Relaxed point defects in NdTbCs2Te4 (P2/m)

Each is one defect in a periodic cell, named by the atoms that it adds and removes. Nearby atoms may have rearranged, and its site needn't be the most stable one. Unless it was free, the lattice is the bulk crystal's, which may come from another functional.

Te in place of one Nd atom (Cs12Nd5Tb6Te25, charge -1), relaxed in r2SCAN:
48
Lattice="-5.3225 0 -8.9315 0 -13.8169 0 -10.6401 0 8.9299" pbc="T T T"
Te -5.328 -13.803 -8.908
Cs -2.836 -9.059 -4.591
Cs -6.567 -2.219 -4.596
Cs -6.669 -11.47 -4.503
Cs -6.67 -6.815 -4.525
Cs -2.665 -0.011 -4.473
Te -1.693 -11.147 -1.997
Te -5.319 -13.789 -1.757
Te -5.399 -9.083 -1.753
Te -9.393 -11.536 -1.73
Te -13.24 -9.283 -1.71
Te -9.366 -6.918 -1.744
Te -1.358 -6.846 -1.676
Te -13.211 -4.661 -1.706
Te -5.24 -4.549 -1.749
Te -9.35 -2.314 -1.738
Te -1.288 -2.215 -1.642
Te -13.331 -0.125 -1.541
Tb -4.029 -11.387 -0.147
Nd -0.103 -9.27 -0.116
Tb -12.004 -11.591 0.026
Nd -8.016 -9.212 0.018
Tb -11.977 -6.974 0.004
Tb -3.993 -6.85 -0.019
Nd -7.949 -4.609 -0.028
Tb -3.959 -2.236 -0.038
Nd -7.98 -0.005 -0.004
Nd -15.861 -4.555 0.099
Tb -11.939 -2.433 0.13
Te -2.647 -13.691 1.542
Te -14.673 -11.594 1.653
Te -6.613 -11.508 1.726
Te -10.726 -9.274 1.736
Te -2.752 -9.164 1.687
Te -14.609 -6.98 1.662
Te -6.6 -6.905 1.734
Te -10.569 -4.743 1.734
Te -2.725 -4.547 1.694
Te -6.571 -2.287 1.727
Te -10.646 -0.038 1.747
Te -14.27 -2.687 1.982
Cs -5.325 -9.217 4.458
Cs -9.291 -7.01 4.51
Cs -5.317 -4.606 4.462
Cs -9.298 -2.349 4.501
Cs -5.332 -0.003 4.467
Cs -9.396 -11.605 4.579
Cs -13.129 -4.753 4.584

Te in place of one Nd atom (Cs12Nd5Tb6Te25, charge -3), relaxed in r2SCAN:
48
Lattice="-5.3225 0 -8.9315 0 -13.8169 0 -10.6401 0 8.9299" pbc="T T T"
Nd -5.343 -9.29 -8.906
Cs -6.601 -11.515 -4.515
Cs -2.692 -8.977 -4.453
Cs -6.63 -6.846 -4.502
Cs -6.49 -2.196 -4.52
Cs -10.619 -13.797 -4.44
Cs -10.655 -9.233 -4.43
Cs -10.573 -4.536 -4.442
Te -2.119 -2.707 -2.029
Te -1.57 -11.283 -1.762
Te -5.347 -13.732 -1.667
Te -9.34 -11.454 -1.686
Te -13.241 -9.247 -1.701
Te -5.312 -9.117 -1.67
Te -9.367 -6.918 -1.744
Te -13.161 -4.59 -1.729
Te -5.338 -4.625 -1.697
Te -9.285 -2.291 -1.709
Te -12.913 -13.785 -1.621
Te -1.306 -6.811 -1.619
Nd -8.014 -13.76 0.034
Tb -3.965 -11.495 0.036
Tb -12.025 -6.927 0.002
Tb -3.931 -6.833 0.004
Nd -7.976 -4.617 -0.009
Nd -7.972 -9.182 0.05
Tb -11.967 -2.293 0.097
Tb -12.007 -11.474 0.163
Tb -4.108 -2.183 0.159
Te -14.677 -6.814 1.545
Te -2.827 -13.775 1.734
Te -10.636 -4.716 1.684
Te -2.68 -4.492 1.737
Te -10.635 -13.792 1.804
Te -6.672 -11.467 1.805
Te -14.504 -11.387 1.835
Te -10.648 -9.142 1.792
Te -2.736 -9.149 1.77
Te -6.56 -6.867 1.786
Te -6.719 -2.301 1.792
Te -14.298 -2.435 1.992
Cs -13.301 -5.048 4.319
Cs -9.396 -2.48 4.375
Cs -13.244 -13.736 4.548
Cs -9.274 -6.928 4.555
Cs -9.415 -11.706 4.724
Te -10.459 -1.13 7.476
Nd -10.601 -4.113 8.803

Te in place of one Nd atom (Cs12Nd5Tb6Te25, charge -2, atomic moments summing to 0.6 μB), relaxed in r2SCAN:
48
Lattice="-5.3225 0 -8.9315 0 -13.8169 0 -10.6401 0 8.9299" pbc="T T T"
Cs -10.621 -13.791 -4.46
Cs -6.632 -11.503 -4.531
Cs -2.698 -9.029 -4.459
Cs -6.644 -6.856 -4.503
Cs -10.574 -4.555 -4.465
Cs -6.554 -2.208 -4.529
Cs -2.71 -13.685 -4.446
Cs -10.636 -9.221 -4.448
Te -1.961 -2.581 -1.994
Te -1.508 -11.377 -1.789
Te -12.968 -13.803 -1.679
Te -5.359 -13.753 -1.68
Te -9.371 -11.474 -1.695
Te -13.232 -9.226 -1.699
Te -5.306 -9.131 -1.697
Te -9.358 -6.9 -1.737
Te -1.323 -6.844 -1.664
Te -13.163 -4.605 -1.739
Te -5.306 -4.587 -1.698
Te -9.292 -2.295 -1.718
Nd -8.023 -13.759 0.037
Tb -3.945 -11.505 0
Nd -0.029 -9.308 -0.006
Nd -7.964 -9.191 0.022
Tb -11.992 -6.915 0.005
Tb -3.947 -6.852 -0.004
Nd -7.97 -4.612 0.002
Tb -12.013 -11.451 0.147
Tb -11.921 -2.317 0.055
Tb -4.13 -2.186 0.143
Te -14.653 -6.846 1.578
Te -2.818 -13.789 1.697
Te -2.733 -9.156 1.742
Te -10.638 -4.66 1.725
Te -2.685 -4.513 1.709
Te -10.673 -13.798 1.788
Te -6.652 -11.468 1.775
Te -14.521 -11.397 1.793
Te -10.654 -9.143 1.767
Te -6.566 -6.877 1.763
Te -6.737 -2.292 1.813
Te -14.317 -2.437 1.951
Cs -13.326 -4.976 4.374
Cs -9.274 -6.917 4.524
Cs -9.441 -2.323 4.526
Cs -9.379 -11.562 4.599
Te -10.379 -1.188 8.033
Nd -10.59 -4.332 8.841

Te in place of one Tb atom (Cs12Nd6Tb5Te25, charge -1), relaxed in r2SCAN:
48
Lattice="-5.3225 0 -8.9315 0 -13.8169 0 -10.6401 0 8.9299" pbc="T T T"
Nd -5.379 -13.769 -8.827
Nd -5.376 -9.262 -8.831
Cs -6.598 -11.515 -4.513
Cs -6.665 -6.932 -4.459
Cs -6.667 -2.279 -4.458
Cs -10.62 -4.606 -4.418
Te -9.075 -11.516 -1.798
Te -13.41 -8.942 -1.778
Te -13.411 -0.276 -1.773
Te -1.399 -11.516 -1.72
Te -5.291 -9.202 -1.701
Te -9.348 -6.913 -1.72
Te -1.368 -6.924 -1.721
Te -5.269 -4.605 -1.732
Te -9.354 -2.3 -1.724
Te -1.37 -2.289 -1.725
Te -5.288 -0.011 -1.702
Te -13.218 -4.607 -1.643
Te -11.992 -11.521 -1.548
Tb -4.031 -11.513 -0.017
Tb -3.971 -6.905 -0.016
Nd -15.944 -4.604 0.007
Nd -7.955 -4.605 -0.017
Tb -3.972 -2.307 -0.014
Nd -8.008 -9.146 0.118
Tb -11.922 -6.906 0.107
Tb -11.912 -2.303 0.116
Nd -8.005 -0.069 0.114
Te -14.706 -11.514 1.749
Te -6.596 -11.517 1.747
Te -2.78 -9.199 1.73
Te -6.55 -6.853 1.749
Te -10.66 -4.609 1.713
Te -2.701 -4.604 1.714
Te -2.783 -0.01 1.732
Te -10.608 -9.066 1.776
Te -14.602 -6.895 1.771
Te -6.548 -2.354 1.753
Te -14.602 -2.314 1.775
Te -10.607 -0.139 1.773
Cs -13.265 -13.773 4.418
Cs -9.358 -11.511 4.398
Cs -13.266 -9.254 4.417
Cs -9.311 -6.737 4.445
Cs -9.314 -2.465 4.444
Cs -5.364 -9.216 4.482
Cs -13.281 -4.609 4.484
Cs -5.367 0.001 4.483

Te in place of one Tb atom (Cs12Nd6Tb5Te25, charge -3), loosely relaxed in r2SCAN:
48
Lattice="-5.3225 0 -8.9315 0 -13.8169 0 -10.6401 0 8.9299" pbc="T T T"
Nd -5.293 -9.221 -8.831
Te -4.178 -11.384 -6.925
Cs -6.601 -2.216 -4.489
Cs -10.67 -13.715 -4.368
Cs -6.728 -11.503 -4.394
Cs -6.641 -6.938 -4.442
Cs -10.641 -4.588 -4.425
Cs -10.791 -9.331 -4.293
Te -13.315 -0.857 -1.996
Te -13.463 -8.816 -1.759
Te -9.157 -11.517 -1.711
Te -1.436 -11.429 -1.708
Te -5.231 -9.161 -1.663
Te -9.321 -6.905 -1.744
Te -1.366 -6.84 -1.662
Te -13.217 -4.677 -1.651
Te -5.21 -4.574 -1.729
Te -9.264 -2.342 -1.748
Te -1.312 -2.22 -1.684
Te -5.214 -0.004 -1.685
Te -13.136 -11.838 -1.579
Nd -15.601 -13.547 -0.115
Nd -8.014 -13.796 0.009
Tb -3.981 -11.51 0.036
Nd -8.032 -9.243 0.026
Tb -3.96 -6.896 0.026
Nd -7.876 -4.617 -0.018
Nd -15.906 -4.533 0.03
Tb -3.901 -2.23 0.024
Tb -11.938 -6.951 0.073
Tb -11.847 -2.4 0.108
Te -2.632 -13.779 1.682
Te -10.61 -4.705 1.665
Te -2.652 -4.569 1.748
Te -6.517 -2.311 1.732
Te -10.591 -0.238 1.734
Te -6.59 -11.521 1.755
Te -2.778 -9.163 1.762
Te -10.588 -9.021 1.777
Te -6.541 -6.891 1.758
Te -14.585 -6.824 1.824
Te -14.524 -2.24 1.764
Cs -9.542 -11.554 4.258
Cs -9.379 -2.641 4.286
Cs -13.227 -13.736 4.431
Cs -13.225 -9.135 4.463
Cs -9.295 -6.77 4.453
Cs -13.215 -4.534 4.49

Te in place of one Tb atom (Cs12Nd6Tb5Te25, charge -2, atomic moments summing to 0.6 μB), relaxed in r2SCAN:
48
Lattice="-5.3225 0 -8.9315 0 -13.8169 0 -10.6401 0 8.9299" pbc="T T T"
Te -4.174 -11.416 -7.006
Cs -6.593 -2.225 -4.477
Cs -10.578 -13.781 -4.43
Cs -6.65 -11.486 -4.376
Cs -10.691 -9.26 -4.366
Cs -6.635 -6.923 -4.442
Cs -10.615 -4.595 -4.438
Te -13.309 -0.692 -1.974
Te -9.171 -11.522 -1.769
Te -1.46 -11.446 -1.765
Te -13.436 -8.868 -1.804
Te -5.236 -9.159 -1.665
Te -9.319 -6.902 -1.736
Te -1.389 -6.834 -1.71
Te -13.2 -4.655 -1.66
Te -5.221 -4.58 -1.718
Te -9.273 -2.339 -1.738
Te -1.346 -2.259 -1.733
Te -5.213 -0.001 -1.683
Te -13.176 -11.809 -1.049
Nd -15.795 -13.646 -0.114
Nd -8.018 -13.784 0.011
Tb -3.996 -11.497 0.02
Nd -8.043 -9.256 0.023
Nd -0.025 -9.194 0.022
Tb -3.967 -6.888 0.031
Nd -7.882 -4.615 -0.004
Nd -15.915 -4.547 0.004
Tb -3.918 -2.248 0.019
Tb -11.907 -6.957 0.067
Tb -11.827 -2.367 0.111
Te -2.628 -13.774 1.68
Te -10.635 -4.685 1.679
Te -2.651 -4.567 1.745
Te -6.521 -2.311 1.733
Te -14.542 -2.242 1.727
Te -6.578 -11.52 1.77
Te -2.74 -9.176 1.754
Te -10.61 -9.085 1.78
Te -14.59 -6.863 1.759
Te -6.549 -6.891 1.758
Te -10.59 -0.183 1.766
Cs -9.343 -2.607 4.32
Cs -13.235 -13.764 4.413
Cs -9.394 -11.55 4.359
Cs -13.244 -9.137 4.442
Cs -9.312 -6.77 4.431
Cs -13.27 -4.556 4.459

Cs in place of one Te atom (Cs13Nd6Tb6Te23, charge +3), loosely relaxed in r2SCAN:
48
Lattice="-5.3225 0 -8.9315 0 -13.8169 0 -10.6401 0 8.9299" pbc="T T T"
Cs -6.628 -11.489 -4.483
Cs -10.616 -9.209 -4.461
Cs -10.619 -4.61 -4.46
Cs -6.635 -2.333 -4.48
Cs -10.567 -0.004 -4.482
Cs -2.709 -9.2 -4.423
Cs -6.644 -6.91 -4.397
Cs -2.709 -4.618 -4.421
Te -13.401 -8.915 -1.853
Te -13.404 -4.896 -1.854
Te -4.99 -0.006 -1.826
Te -1.331 -11.499 -1.71
Te -5.284 -9.248 -1.668
Te -9.394 -6.908 -1.676
Te -1.428 -6.91 -1.702
Te -5.286 -4.572 -1.667
Te -1.331 -2.322 -1.708
Te -9.436 -11.622 -1.595
Te -9.44 -2.2 -1.579
Te -13.139 -0.004 -1.632
Tb -12.231 -11.095 -0.373
Tb -12.231 -2.725 -0.362
Nd -7.508 -0.003 -0.303
Tb -3.903 -11.465 0.049
Nd -7.977 -9.22 0.004
Tb -4.054 -6.91 0.009
Nd -7.973 -4.602 0.011
Nd -15.942 0 0.016
Nd -0.087 -9.147 0.059
Tb -11.956 -6.907 0.085
Nd -0.088 -4.671 0.062
Tb -3.9 -2.356 0.051
Cs -10.701 -13.798 1.61
Te -6.657 -11.601 1.721
Te -14.444 -11.52 1.68
Te -10.769 -9.361 1.663
Te -10.766 -4.465 1.67
Te -14.448 -2.296 1.683
Te -6.65 -2.219 1.724
Te -2.656 0 1.717
Te -2.727 -9.189 1.754
Te -14.583 -6.909 1.771
Te -6.65 -6.913 1.76
Te -2.728 -4.633 1.758
Cs -9.539 -6.913 4.249
Cs -13.242 -0.002 4.503
Cs -9.22 -11.383 4.603
Cs -9.225 -2.428 4.597

Cs in place of one Nd atom (Cs13Nd5Tb6Te24, charge -2), relaxed in r2SCAN:
48
Lattice="-5.3225 0 -8.9315 0 -13.8169 0 -10.6401 0 8.9299" pbc="T T T"
Cs -6.594 -11.538 -4.543
Cs -6.669 -6.914 -4.505
Cs -2.663 -4.879 -4.469
Cs -6.594 -2.288 -4.541
Cs -2.664 -0.002 -4.468
Te -1.587 -11.271 -1.879
Te -1.585 -2.555 -1.884
Te -9.381 -6.912 -1.778
Te -12.943 -0.002 -1.766
Te -5.319 -0.002 -1.753
Te -9.299 -11.49 -1.741
Te -13.237 -9.222 -1.729
Te -5.317 -9.163 -1.721
Te -5.319 -4.66 -1.722
Te -13.237 -4.602 -1.73
Te -9.3 -2.335 -1.742
Te -1.348 -6.911 -1.647
Tb -11.954 -11.517 0.022
Tb -4.012 -11.52 -0.026
Nd -0.003 -9.281 -0.006
Nd -7.983 -9.199 -0.005
Tb -11.969 -6.912 -0.011
Tb -3.996 -6.91 0.002
Nd -7.983 -4.624 -0.004
Nd -0.005 -4.541 -0.002
Tb -11.954 -2.308 0.019
Tb -4.013 -2.3 -0.03
Nd -7.982 -0.004 -0.005
Cs -0.003 -0.001 -0.001
Te -14.619 -6.911 1.634
Te -6.668 -11.489 1.734
Te -10.645 -9.16 1.715
Te -2.731 -9.22 1.721
Te -10.646 -4.663 1.714
Te -2.732 -4.599 1.72
Te -6.666 -2.333 1.734
Te -10.649 -0.004 1.735
Te -6.585 -6.911 1.766
Te -3.021 -0.005 1.762
Te -14.377 -11.261 1.88
Te -14.381 -2.551 1.867
Cs -9.373 -11.531 4.531
Cs -5.321 -9.257 4.459
Cs -13.304 -8.951 4.457
Cs -9.298 -6.908 4.495
Cs -5.321 -4.566 4.461
Cs -9.372 -2.289 4.532
Cs -5.319 -0.002 4.457

Cs in place of one Tb atom (Cs13Nd6Tb5Te24, charge -2), relaxed in r2SCAN:
48
Lattice="-5.3225 0 -8.9315 0 -13.8169 0 -10.6401 0 8.9299" pbc="T T T"
Te -4.312 -11.522 -7.095
Cs -6.65 -11.516 -4.471
Cs -6.651 -6.96 -4.472
Cs -6.65 -2.256 -4.472
Cs -10.687 -13.799 -4.41
Cs -10.686 -9.23 -4.412
Cs -10.637 -4.608 -4.437
Te -13.46 -8.898 -1.877
Te -13.466 -0.329 -1.895
Te -8.988 -11.519 -1.846
Te -1.412 -11.521 -1.769
Te -9.332 -6.917 -1.764
Te -9.333 -2.3 -1.761
Te -5.214 -9.186 -1.717
Te -1.419 -6.865 -1.745
Te -5.292 -4.606 -1.745
Te -1.423 -2.351 -1.747
Te -5.214 -0.028 -1.716
Te -13.226 -4.606 -1.642
Cs -11.971 -11.518 -0.008
Tb -3.988 -11.516 -0.006
Nd -7.962 -9.21 0.014
Nd -0.018 -9.215 -0.027
Tb -11.968 -6.939 -0.01
Tb -3.989 -6.9 -0.007
Nd -7.984 -4.607 -0.014
Tb -11.97 -2.276 -0.007
Tb -3.988 -2.314 -0.006
Nd -7.962 -0.006 0.012
Nd -0.016 -0.008 -0.029
Te -10.717 -4.609 1.63
Te -2.762 -9.186 1.704
Te -14.61 -6.917 1.741
Te -6.557 -6.861 1.731
Te -2.686 -4.608 1.732
Te -14.603 -2.3 1.742
Te -6.558 -2.348 1.729
Te -2.763 -0.028 1.704
Te -6.567 -11.52 1.752
Te -10.48 -8.894 1.87
Te -10.48 -0.316 1.865
Cs -13.251 -13.804 4.395
Cs -13.25 -9.234 4.394
Cs -13.301 -4.61 4.42
Cs -9.31 -11.517 4.456
Cs -9.308 -6.603 4.453
Cs -9.311 -2.607 4.461
Nd -10.638 -4.607 8.928

Nd in place of one Te atom (Cs12Nd7Tb6Te23, charge +1, atomic moments summing to 1.8 μB), relaxed in r2SCAN:
48
Lattice="-5.3225 0 -8.9315 0 -13.8169 0 -10.6401 0 8.9299" pbc="T T T"
Nd -5.354 -4.604 -8.844
Cs -6.132 -11.514 -4.79
Cs -2.811 -4.609 -4.455
Cs -6.751 -6.94 -4.409
Cs -10.689 -4.61 -4.41
Cs -6.744 -2.271 -4.411
Cs -2.634 -9.06 -4.325
Cs -2.642 -0.14 -4.335
Te -8.693 -11.52 -2.148
Te -1.465 -11.522 -1.73
Te -5.241 -9.174 -1.684
Te -9.45 -6.933 -1.67
Te -1.436 -6.798 -1.738
Te -13.313 -4.607 -1.664
Te -5.364 -4.607 -1.657
Te -1.444 -2.412 -1.728
Te -9.447 -2.284 -1.678
Te -5.239 -0.042 -1.686
Te -13.337 -13.644 -1.499
Te -13.337 -9.383 -1.527
Tb -11.225 -11.528 -0.73
Nd -0.262 -9.113 -0.058
Tb -4.048 -11.517 0.02
Nd -7.904 -9.186 -0.013
Tb -12.048 -6.92 0.045
Tb -4.054 -6.865 0.049
Nd -8.084 -4.607 0.043
Nd -0.266 -0.101 -0.041
Nd -7.909 -0.031 -0.008
Tb -12.035 -2.298 0.055
Tb -4.067 -2.342 0.054
Nd -13.543 -11.49 1.226
Te -10.774 -13.63 1.587
Te -10.788 -9.418 1.576
Te -2.802 -13.809 1.775
Te -6.664 -11.514 1.759
Te -2.795 -9.22 1.765
Te -14.652 -7.005 1.774
Te -6.657 -6.897 1.769
Te -10.776 -4.615 1.786
Te -2.753 -4.606 1.776
Te -6.666 -2.321 1.781
Te -14.644 -2.221 1.769
Cs -9.408 -11.518 4.475
Cs -5.362 -9.196 4.457
Cs -9.358 -6.985 4.5
Cs -9.369 -2.223 4.504
Cs -5.376 -0.02 4.46

Nd in place of one Te atom (Cs12Nd7Tb6Te23, charge +3, atomic moments summing to 1.3 μB), relaxed in r2SCAN:
48
Lattice="-5.3225 0 -8.9315 0 -13.8169 0 -10.6401 0 8.9299" pbc="T T T"
Nd -5.379 -4.667 -8.882
Cs -6.581 -11.518 -4.433
Cs -10.56 -9.234 -4.384
Cs -2.705 -9.214 -4.427
Cs -6.6 -6.909 -4.367
Cs -10.557 -4.585 -4.386
Cs -2.703 -4.599 -4.425
Cs -6.583 -2.298 -4.433
Cs -10.485 -0.003 -4.42
Te -13.491 -8.91 -1.954
Te -13.484 -4.92 -1.953
Te -13.27 -13.798 -1.85
Te -1.338 -11.474 -1.694
Te -9.325 -6.908 -1.673
Te -1.43 -6.908 -1.659
Te -1.335 -2.344 -1.692
Te -5.029 -0.001 -1.74
Te -5.272 -9.244 -1.624
Te -5.272 -4.571 -1.621
Te -9.451 -11.754 -1.365
Te -9.461 -2.061 -1.342
Tb -12.184 -10.94 -0.356
Tb -12.173 -2.914 -0.333
Nd -7.447 -13.812 -0.033
Nd -0.059 -9.15 0.049
Tb -11.994 -6.921 -0.027
Tb -3.874 -11.452 0.09
Nd -7.952 -9.199 0.075
Tb -4.022 -6.91 0.07
Nd -7.948 -4.623 0.081
Tb -3.873 -2.362 0.093
Nd -11.596 -0.016 0.735
Te -10.766 -9.195 1.648
Te -2.615 -13.813 1.748
Te -14.307 -11.66 1.676
Te -10.762 -4.648 1.656
Te -14.304 -2.155 1.674
Te -6.538 -11.517 1.824
Te -2.672 -9.197 1.803
Te -14.573 -6.909 1.761
Te -6.619 -6.911 1.824
Te -2.671 -4.619 1.802
Te -6.54 -2.294 1.825
Cs -9.563 -6.913 4.293
Cs -9.349 -11.414 4.421
Cs -9.339 -2.405 4.437
Cs -13.147 -0.002 4.627
Nd -10.641 -13.812 8.885

Nd in place of one Te atom (Cs12Nd7Tb6Te23, charge +5), loosely relaxed in r2SCAN:
48
Lattice="-5.3225 0 -8.9315 0 -13.8169 0 -10.6401 0 8.9299" pbc="T T T"
Cs -6.541 -11.498 -4.466
Cs -6.545 -2.327 -4.464
Cs -10.487 -0.01 -4.474
Cs -10.585 -9.194 -4.375
Cs -2.727 -9.21 -4.4
Cs -10.586 -4.633 -4.375
Cs -2.734 -4.608 -4.395
Cs -6.622 -6.911 -4.349
Te -13.507 -8.83 -1.919
Te -13.496 -4.974 -1.916
Te -4.917 -0.004 -1.797
Te -1.292 -11.483 -1.694
Te -1.466 -6.909 -1.671
Te -1.294 -2.338 -1.693
Te -13.161 -0.002 -1.694
Te -5.297 -9.249 -1.616
Te -9.359 -6.909 -1.616
Te -5.301 -4.575 -1.608
Te -9.48 -11.722 -1.366
Te -9.49 -2.091 -1.33
Tb -12.378 -10.865 -0.349
Tb -12.367 -2.952 -0.321
Nd -7.273 -0.003 -0.082
Nd -0.072 -0.001 0.043
Tb -3.844 -11.429 0.069
Nd -7.917 -9.15 0.103
Nd -0.139 -9.115 0.097
Tb -11.992 -6.909 0.074
Tb -4.034 -6.912 0.063
Nd -7.918 -4.675 0.114
Nd -0.13 -4.699 0.096
Tb -3.843 -2.393 0.072
Nd -10.926 -13.793 0.25
Te -10.796 -9.321 1.642
Te -14.39 -11.576 1.675
Te -10.797 -4.519 1.658
Te -14.402 -2.241 1.685
Te -6.554 -11.531 1.796
Te -2.727 -9.183 1.824
Te -14.58 -6.911 1.789
Te -2.722 -4.641 1.821
Te -6.551 -2.289 1.797
Te -2.645 -0.001 1.754
Te -6.645 -6.916 1.867
Cs -9.676 -6.913 4.229
Cs -9.289 -11.367 4.494
Cs -9.287 -2.448 4.494
Cs -13.099 -0.003 4.492

Nd in place of one Te atom (Cs12Nd7Tb6Te23, charge -1, atomic moments summing to 1 μB), loosely relaxed in r2SCAN:
48
Lattice="-5.3225 0 -8.9315 0 -13.8169 0 -10.6401 0 8.9299" pbc="T T T"
Nd -5.331 0 -8.895
Cs -10.659 -13.813 -4.43
Cs -6.731 -11.51 -4.397
Cs -10.617 -9.194 -4.407
Cs -2.713 -9.227 -4.423
Cs -6.646 -6.914 -4.44
Cs -10.591 -4.628 -4.404
Cs -2.724 -4.593 -4.428
Cs -6.715 -2.3 -4.408
Te -5.007 -13.814 -1.876
Te -13.375 -9.034 -1.816
Te -1.471 -6.906 -1.751
Te -13.366 -4.812 -1.824
Te -1.326 -11.529 -1.742
Te -5.302 -9.219 -1.686
Te -9.349 -6.912 -1.663
Te -5.308 -4.598 -1.685
Te -1.327 -2.291 -1.745
Te -9.444 -11.594 -1.604
Te -9.442 -2.225 -1.594
Te -13.06 -13.806 -1.403
Nd -7.473 -13.812 -0.074
Tb -12.258 -2.68 -0.093
Tb -3.975 -11.52 0.012
Tb -12.255 -11.137 -0.049
Nd -0.111 -9.174 0.023
Tb -11.994 -6.921 0.017
Tb -4.045 -6.913 0.029
Nd -0.106 -4.649 0.017
Tb -3.966 -2.301 0.011
Nd -7.993 -9.255 0.056
Nd -7.995 -4.578 0.055
Nd -10.294 -0.006 0.59
Te -14.603 -6.913 1.746
Te -10.741 -4.582 1.749
Te -2.692 -0.005 1.743
Te -14.687 -11.455 1.789
Te -6.49 -11.445 1.798
Te -10.721 -9.227 1.764
Te -2.738 -9.187 1.754
Te -6.646 -6.907 1.787
Te -2.733 -4.634 1.751
Te -14.679 -2.366 1.781
Te -6.504 -2.362 1.79
Cs -13.085 -0.004 4.312
Cs -9.462 -6.889 4.372
Cs -9.212 -11.526 4.494
Cs -9.237 -2.315 4.492

Nd in place of one Te atom (Cs12Nd7Tb6Te23, charge -3), relaxed in r2SCAN:
48
Lattice="-5.3225 0 -8.9315 0 -13.8169 0 -10.6401 0 8.9299" pbc="T T T"
Cs -6.587 -6.97 -4.486
Cs -6.58 -2.241 -4.493
Cs -6.738 -11.524 -4.435
Te -13.228 -9.148 -1.859
Te -13.224 -0.074 -1.87
Te -9.371 -11.524 -1.769
Te -1.431 -11.51 -1.825
Te -9.337 -6.909 -1.767
Te -9.335 -2.313 -1.764
Te -5.28 -9.213 -1.681
Te -1.318 -6.944 -1.668
Te -13.255 -4.609 -1.738
Te -5.241 -4.604 -1.7
Te -1.31 -2.257 -1.654
Te -5.277 -0.008 -1.684
Tb -12.142 -11.528 -0.12
Nd -8.046 -13.797 0.004
Tb -3.915 -11.518 0.003
Nd -8.052 -9.245 0.003
Tb -12.003 -6.958 -0.027
Tb -3.924 -6.952 0.015
Nd -15.923 -4.603 0.038
Nd -7.962 -4.608 -0.015
Tb -12.007 -2.257 -0.031
Tb -3.918 -2.257 0.02
Nd -15.81 -13.574 0.063
Nd -15.826 -9.435 0.059
Te -2.708 -13.805 1.74
Te -6.62 -11.52 1.729
Te -10.735 -9.221 1.701
Te -2.714 -9.225 1.742
Te -6.61 -6.915 1.722
Te -10.691 -4.609 1.661
Te -6.608 -2.308 1.729
Te -10.736 0.001 1.697
Te -14.531 -6.904 1.761
Te -2.695 -4.606 1.761
Te -14.529 -2.292 1.751
Nd -14.531 -11.526 1.994
Cs -9.386 -11.516 4.446
Cs -5.293 -9.225 4.432
Cs -9.369 -6.9 4.439
Cs -9.375 -2.325 4.437
Cs -5.283 0.001 4.426
Cs -13.24 -4.602 4.507
Cs -5.332 -4.611 4.461
Cs -13.225 -9.049 4.567
Cs -13.219 -0.166 4.581

Nd in place of one Te atom (Cs12Nd7Tb6Te23, charge +2, atomic moments summing to 1.5 μB), relaxed in r2SCAN:
48
Lattice="-5.3225 0 -8.9315 0 -13.8169 0 -10.6401 0 8.9299" pbc="T T T"
Nd -5.374 -9.161 -8.887
Nd -5.366 -4.651 -8.886
Cs -6.624 -11.528 -4.393
Cs -10.569 -9.193 -4.4
Cs -2.664 -9.204 -4.427
Cs -6.586 -6.91 -4.389
Cs -10.562 -4.631 -4.401
Cs -2.659 -4.606 -4.43
Cs -6.62 -2.292 -4.395
Cs -10.517 -0.005 -4.424
Cs -2.625 0.001 -4.249
Te -13.499 -8.921 -1.976
Te -13.489 -4.901 -1.972
Te -13.21 -13.808 -1.777
Te -1.323 -11.491 -1.692
Te -9.318 -6.915 -1.692
Te -1.418 -6.907 -1.667
Te -1.321 -2.328 -1.691
Te -5.15 -0.002 -1.657
Te -5.253 -9.236 -1.642
Te -5.25 -4.584 -1.644
Te -9.433 -11.712 -1.423
Te -9.428 -2.115 -1.426
Tb -12.183 -10.97 -0.383
Tb -12.166 -2.863 -0.371
Tb -11.994 -6.914 -0.056
Nd -15.921 -13.814 -0.022
Tb -3.901 -11.486 0.076
Nd -7.952 -9.214 0.055
Tb -4.012 -6.911 0.064
Nd -7.946 -4.614 0.052
Tb -3.898 -2.333 0.078
Nd -7.628 -0.004 0.168
Nd -11.507 -0.003 0.901
Te -10.764 -9.188 1.625
Te -10.759 -4.644 1.623
Te -14.315 -11.624 1.694
Te -14.561 -6.909 1.748
Te -14.31 -2.192 1.689
Te -2.603 0 1.749
Te -6.502 -11.452 1.845
Te -2.668 -9.202 1.787
Te -6.619 -6.913 1.802
Te -2.664 -4.616 1.785
Te -6.5 -2.372 1.843
Cs -9.544 -6.899 4.26
Cs -9.34 -11.487 4.378
Cs -9.333 -2.325 4.386

Nd in place of one Te atom (Cs12Nd7Tb6Te23, charge +4, atomic moments summing to 0.7 μB), loosely relaxed in r2SCAN:
48
Lattice="-5.3225 0 -8.9315 0 -13.8169 0 -10.6401 0 8.9299" pbc="T T T"
Nd -5.394 -4.689 -8.866
Cs -6.541 -11.517 -4.457
Cs -6.546 -2.304 -4.453
Cs -10.566 -9.212 -4.382
Cs -2.709 -9.197 -4.418
Cs -6.614 -6.912 -4.37
Cs -10.563 -4.608 -4.382
Cs -2.709 -4.622 -4.423
Cs -10.506 -0.005 -4.419
Te -13.48 -8.892 -1.927
Te -13.477 -4.927 -1.922
Te -1.332 -11.443 -1.679
Te -9.341 -6.915 -1.665
Te -1.424 -6.908 -1.667
Te -1.336 -2.385 -1.677
Te -5.066 -0.003 -1.722
Te -5.264 -9.237 -1.634
Te -5.264 -4.587 -1.634
Te -9.549 -11.779 -1.261
Te -9.544 -2.037 -1.257
Tb -12.085 -10.66 -0.192
Tb -12.101 -3.132 -0.206
Nd -0.066 -0.005 -0.071
Tb -11.994 -6.905 -0.002
Nd -7.468 -0.001 0.037
Tb -3.881 -11.45 0.087
Nd -7.901 -9.177 0.074
Nd -0.072 -9.128 0.058
Tb -4.007 -6.911 0.069
Nd -7.906 -4.644 0.07
Tb -3.884 -2.373 0.088
Nd -11.833 -13.808 0.27
Te -14.206 -11.708 1.617
Te -14.216 -2.116 1.628
Te -10.69 -4.749 1.746
Te -2.618 -0.003 1.742
Te -6.527 -11.492 1.824
Te -2.669 -9.194 1.802
Te -10.679 -9.052 1.764
Te -14.565 -6.912 1.777
Te -6.603 -6.908 1.821
Te -2.67 -4.627 1.806
Te -6.53 -2.328 1.823
Cs -9.477 -6.898 4.35
Cs -9.347 -11.309 4.411
Cs -9.361 -2.535 4.392
Cs -13.144 -0.003 4.618
Te -8.153 -0.025 6.835
